Relaxed point defects in WLi9N5 (I-4)

Each is one defect in a periodic cell, named by the atoms that it adds and removes. Nearby atoms may have rearranged, and its site needn't be the most stable one. Unless it was free, the lattice is the bulk crystal's, which may come from another functional.

One interstitial H atom (HLi72N40W8, charge +1), loosely relaxed in r2SCAN:
121
Lattice="-7.6485 7.6485 0 -7.6485 -7.6485 0 -7.6485 0 9.9125" pbc="T T T"
N -7.655 -7.637 0.011
N -7.654 -0.003 0.001
H -7.904 -6.638 0.059
N -9.05 -3.182 0.14
N -6.245 3.178 0.141
N -6.283 -4.526 0.152
N -9.009 4.528 0.157
Li -6.187 -0.933 0.97
Li -9.136 0.909 0.979
Li -10.24 -4.608 1.079
Li -5.093 -3.069 1.101
Li -12.705 -3.036 1.082
Li -13.734 -0.859 1.088
Li -10.19 3.065 1.106
Li -9.35 -6.829 1.219
W -7.669 -3.845 1.239
Li -11.437 -0.008 1.235
Li -3.919 -0.025 1.235
W -7.626 3.838 1.239
Li -8.44 -1.251 1.378
Li -6.864 1.244 1.372
Li -8.455 6.356 1.397
Li -10.557 -2.343 1.512
Li -14.436 1.297 1.498
Li -12.308 2.308 1.484
Li -4.734 2.338 1.508
Li -10.605 5.333 1.485
N -8.32 -5.246 2.323
N -7.003 -2.453 2.321
N -14.627 -2.407 2.321
N -8.294 2.447 2.321
N -11.471 -3.825 2.474
N -11.468 3.824 2.472
N -10.077 -0.663 2.624
N -12.868 0.629 2.612
N -5.221 0.663 2.632
N -10.075 7.028 2.597
Li -12.957 -2.923 3.45
Li -9.984 -4.722 3.455
Li -8.891 0.773 3.547
Li -9.969 2.924 3.462
Li -12.969 4.721 3.458
Li -14.038 -0.797 3.627
Li -6.392 -0.781 3.565
Li -7.644 -3.844 3.722
W -11.467 -0.007 3.712
W -3.821 0.009 3.71
Li -16.544 0.8 3.653
Li -7.646 3.837 3.72
Li -12.256 -5.068 3.865
Li -10.684 -2.578 3.864
Li -8.536 -1.507 3.947
Li -6.755 1.503 3.93
Li -12.249 2.583 3.855
Li -10.688 5.067 3.855
Li -16.197 -1.487 3.995
Li -14.374 1.48 4.034
N -10.817 -6.258 4.812
N -12.121 -1.39 4.81
N -10.821 1.39 4.8
N -12.118 6.261 4.796
N -7.647 -0.001 4.927
N -15.294 -0.001 4.986
N -13.905 -4.48 5.102
N -9.033 -3.17 5.105
N -13.902 3.182 5.115
N -9.034 4.468 5.111
Li -6.162 -0.907 5.922
Li -9.127 0.913 5.888
Li -12.716 -3.045 6.043
Li -13.788 -0.889 5.973
Li -16.801 0.888 5.983
Li -12.701 4.609 6.046
Li -10.214 -4.605 6.05
Li -10.234 3.037 6.052
W -15.29 -3.833 6.202
Li -19.126 -0.013 6.19
Li -11.46 0.008 6.195
W -15.295 3.836 6.206
Li -8.444 -1.248 6.292
Li -6.845 1.254 6.255
Li -16.069 -1.255 6.352
Li -14.523 1.25 6.367
Li -12.353 -5.32 6.455
Li -10.576 -2.331 6.452
Li -12.378 2.33 6.454
Li -10.56 5.316 6.454
N -14.64 -2.438 7.287
N -15.951 2.441 7.291
N -8.268 2.41 7.305
N -14.67 5.24 7.311
N -11.468 -3.823 7.437
N -11.469 3.824 7.436
N -12.869 -6.991 7.571
N -10.08 -0.665 7.588
N -17.732 -0.649 7.588
N -12.865 0.647 7.585
Li -12.961 -2.907 8.393
Li -8.973 0.799 8.438
Li -17.616 2.922 8.4
Li -9.962 2.965 8.424
Li -12.979 4.697 8.414
Li -14.06 -0.785 8.536
Li -16.542 0.785 8.542
Li -14.002 6.854 8.521
Li -14.31 -6.065 8.718
Li -15.295 -3.802 8.676
W -19.122 0.02 8.668
W -11.483 -0.019 8.675
Li -15.297 3.819 8.678
Li -12.212 -5.033 8.844
Li -18.359 -2.557 8.81
Li -10.693 -2.585 8.819
Li -8.563 -1.515 8.841
Li -12.24 2.563 8.813
Li -16.209 -1.492 8.932
Li -14.392 1.495 8.934
N -19.81 -1.363 9.752
N -12.146 -1.41 9.762
N -18.465 1.404 9.769
N -10.81 1.361 9.769

One interstitial H atom (HLi72N40W8, charge -1), loosely relaxed in r2SCAN:
121
Lattice="-7.6485 7.6485 0 -7.6485 -7.6485 0 -7.6485 0 9.9125" pbc="T T T"
N -7.649 -0.003 0
N -6.24 -4.439 0.119
N -9.041 -3.153 0.13
N -6.256 3.147 0.132
N -9.054 4.438 0.122
Li -9.104 -6.772 0.954
Li -13.844 -0.878 0.96
Li -6.164 -0.913 0.979
Li -9.133 0.907 0.976
Li -10.185 -4.605 1.142
Li -12.759 -3.048 1.141
Li -5.056 -3.029 1.107
Li -10.238 3.022 1.111
W -7.644 -3.792 1.218
W -7.656 3.784 1.223
Li -11.457 0.01 1.274
Li -3.84 -0.019 1.274
Li -8.442 -1.236 1.397
Li -6.853 1.232 1.396
Li -10.597 -2.33 1.487
Li -14.594 1.169 1.484
Li -12.4 2.335 1.476
Li -4.697 2.322 1.488
Li -10.543 5.306 1.478
Li -8.356 6.475 1.48
N -8.347 -5.128 2.302
N -6.988 -2.413 2.324
N -8.312 2.405 2.325
N -6.953 5.122 2.307
N -11.473 -3.827 2.493
H -15.296 -0.011 2.486
N -11.472 3.822 2.476
N -10.059 -0.665 2.646
N -5.236 0.659 2.646
N -12.773 0.696 2.664
N -10.171 6.95 2.666
Li -9.985 -4.75 3.495
Li -12.96 -2.903 3.494
Li -14.123 -0.714 3.493
Li -16.463 0.709 3.488
Li -9.977 2.94 3.48
Li -12.967 4.702 3.477
Li -6.411 -0.794 3.576
Li -8.879 0.786 3.571
Li -7.657 -3.819 3.695
Li -7.639 3.809 3.696
W -11.44 -0.009 3.751
W -3.863 0.003 3.751
Li -12.252 2.539 3.831
Li -10.69 5.106 3.83
Li -12.269 -5.061 3.859
Li -10.673 -2.59 3.856
Li -16.175 -1.452 4.01
Li -8.552 -1.493 3.992
Li -14.408 1.444 4.019
Li -6.739 1.485 3.994
N -10.857 -6.245 4.849
N -12.088 -1.41 4.849
N -10.801 1.391 4.84
N -12.146 6.253 4.838
N -7.648 -0.002 4.971
N -13.906 -4.48 5.102
N -9.036 -3.175 5.102
N -15.295 -0.003 5.098
N -13.902 3.167 5.086
N -9.042 4.477 5.086
Li -13.8 -0.926 5.921
Li -6.155 -0.904 5.936
Li -16.79 0.923 5.916
Li -9.14 0.9 5.931
Li -10.216 -4.602 6.086
Li -12.724 -3.054 6.083
Li -10.213 3.036 6.073
Li -12.729 4.606 6.069
W -15.304 -3.819 6.184
Li -19.112 -0.011 6.228
Li -11.479 0.002 6.228
W -15.292 3.813 6.184
Li -12.339 -5.342 6.425
Li -10.603 -2.315 6.424
Li -8.43 -1.252 6.367
Li -16.077 -1.23 6.409
Li -14.516 1.225 6.41
Li -6.866 1.25 6.366
Li -12.363 2.327 6.439
Li -10.577 5.313 6.44
N -14.641 -2.45 7.294
N -15.952 2.446 7.293
N -8.329 2.443 7.261
N -14.619 5.201 7.264
N -11.472 -3.827 7.441
N -11.473 3.822 7.441
N -17.742 -0.681 7.619
N -10.097 -0.659 7.592
N -20.497 0.653 7.591
N -12.853 0.675 7.616
Li -9.982 2.927 8.442
Li -12.964 4.718 8.439
Li -12.99 -2.964 8.455
Li -14.041 -0.788 8.521
Li -16.549 0.78 8.518
Li -8.872 0.779 8.469
Li -17.603 2.959 8.459
Li -14.071 6.865 8.476
Li -15.306 -3.837 8.654
W -19.13 -0.012 8.7
W -11.471 0.003 8.697
Li -15.288 3.83 8.655
Li -12.241 -5.081 8.798
Li -18.334 -2.568 8.81
Li -10.702 -2.571 8.796
Li -12.259 2.566 8.812
Li -16.196 -1.495 8.946
Li -14.396 1.487 8.948
Li -14.367 -6.157 8.97
Li -8.576 -1.496 8.966
N -19.776 -1.398 9.797
N -12.129 -1.393 9.778
N -7.65 0 9.785
N -18.467 1.387 9.779
N -10.823 1.393 9.797

One interstitial H atom (HLi72N40W8, atomic moments summing to 0.7 μB), loosely relaxed in r2SCAN:
121
Lattice="-7.6485 7.6485 0 -7.6485 -7.6485 0 -7.6485 0 9.9125" pbc="T T T"
N -6.261 -4.473 0.148
N -9.045 -3.159 0.137
N -6.251 3.152 0.137
N -9.036 4.467 0.147
Li -9.133 -6.776 1.033
Li -13.813 -0.878 1.035
Li -6.163 -0.911 0.983
Li -9.133 0.905 0.98
Li -10.204 -4.609 1.127
Li -12.738 -3.047 1.124
Li -5.074 -3.041 1.112
Li -10.219 3.034 1.116
W -7.653 -3.795 1.237
W -7.644 3.785 1.236
Li -11.45 0.007 1.259
Li -3.846 -0.016 1.258
Li -8.437 -1.237 1.391
Li -6.858 1.234 1.388
Li -14.53 1.253 1.425
Li -8.414 6.394 1.428
Li -10.585 -2.33 1.491
Li -12.363 2.333 1.484
Li -4.708 2.323 1.49
Li -10.579 5.309 1.484
N -8.339 -5.149 2.324
N -6.991 -2.415 2.332
N -8.309 2.409 2.331
N -6.96 5.144 2.324
N -11.473 -3.827 2.488
H -15.295 -0.002 2.491
N -11.473 3.822 2.482
N -10.061 -0.661 2.64
N -12.794 0.687 2.645
N -5.236 0.656 2.638
N -10.151 6.959 2.647
Li -9.985 -4.716 3.488
Li -12.961 -2.937 3.485
Li -14.038 -0.772 3.546
Li -16.551 0.766 3.544
Li -9.975 2.934 3.48
Li -12.969 4.709 3.476
Li -6.411 -0.793 3.582
Li -8.881 0.786 3.578
Li -7.659 -3.807 3.712
W -11.44 0.002 3.736
W -3.862 -0.008 3.736
Li -7.637 3.799 3.711
Li -12.253 2.557 3.846
Li -10.691 5.089 3.843
Li -12.259 -5.078 3.856
Li -10.686 -2.572 3.853
Li -16.17 -1.486 3.936
Li -14.42 1.479 3.934
Li -8.554 -1.489 3.988
Li -6.739 1.481 3.988
N -10.828 -6.263 4.823
N -12.12 -1.39 4.821
N -10.805 1.396 4.834
N -12.142 6.248 4.833
N -15.297 -0.002 5.003
N -7.648 -0.003 4.972
N -13.901 -4.485 5.109
N -9.045 -3.169 5.108
N -13.917 3.162 5.103
N -9.028 4.482 5.102
Li -13.783 -0.907 5.95
Li -6.163 -0.91 5.947
Li -16.812 0.902 5.947
Li -9.133 0.906 5.944
Li -10.223 -4.606 6.072
Li -12.719 -3.05 6.069
Li -10.212 3.043 6.071
Li -12.728 4.599 6.067
W -15.289 -3.832 6.191
Li -19.132 -0.008 6.214
Li -11.461 -0.001 6.213
W -15.306 3.826 6.192
Li -16.098 -1.275 6.339
Li -14.493 1.272 6.336
Li -12.357 -5.33 6.443
Li -10.585 -2.326 6.444
Li -8.437 -1.249 6.353
Li -6.86 1.247 6.35
Li -12.35 2.323 6.445
Li -10.591 5.318 6.445
N -14.64 -2.434 7.281
N -15.955 2.428 7.281
N -8.304 2.435 7.293
N -14.645 5.209 7.295
N -11.473 -3.827 7.441
N -11.473 3.822 7.441
N -12.866 -6.993 7.601
N -17.733 -0.657 7.588
N -10.08 -0.661 7.602
N -12.859 0.651 7.587
Li -12.975 -2.942 8.436
Li -17.618 2.937 8.439
Li -9.976 2.942 8.438
Li -12.969 4.702 8.435
Li -14.046 -0.793 8.534
Li -16.543 0.785 8.529
Li -8.919 0.799 8.542
Li -14.022 6.843 8.546
Li -15.3 -3.818 8.67
W -19.118 0.004 8.688
W -11.48 -0.011 8.691
Li -15.292 3.809 8.67
Li -12.249 -5.075 8.813
Li -18.341 -2.568 8.812
Li -10.695 -2.578 8.811
Li -12.251 2.565 8.814
Li -14.39 -6.138 8.935
Li -16.202 -1.489 8.936
Li -8.552 -1.518 8.935
Li -14.388 1.481 8.936
N -19.781 -1.383 9.78
N -12.132 -1.399 9.773
N -18.463 1.393 9.774
N -10.814 1.378 9.78
N -15.297 -0.003 9.911
N -7.649 -0.004 9.88
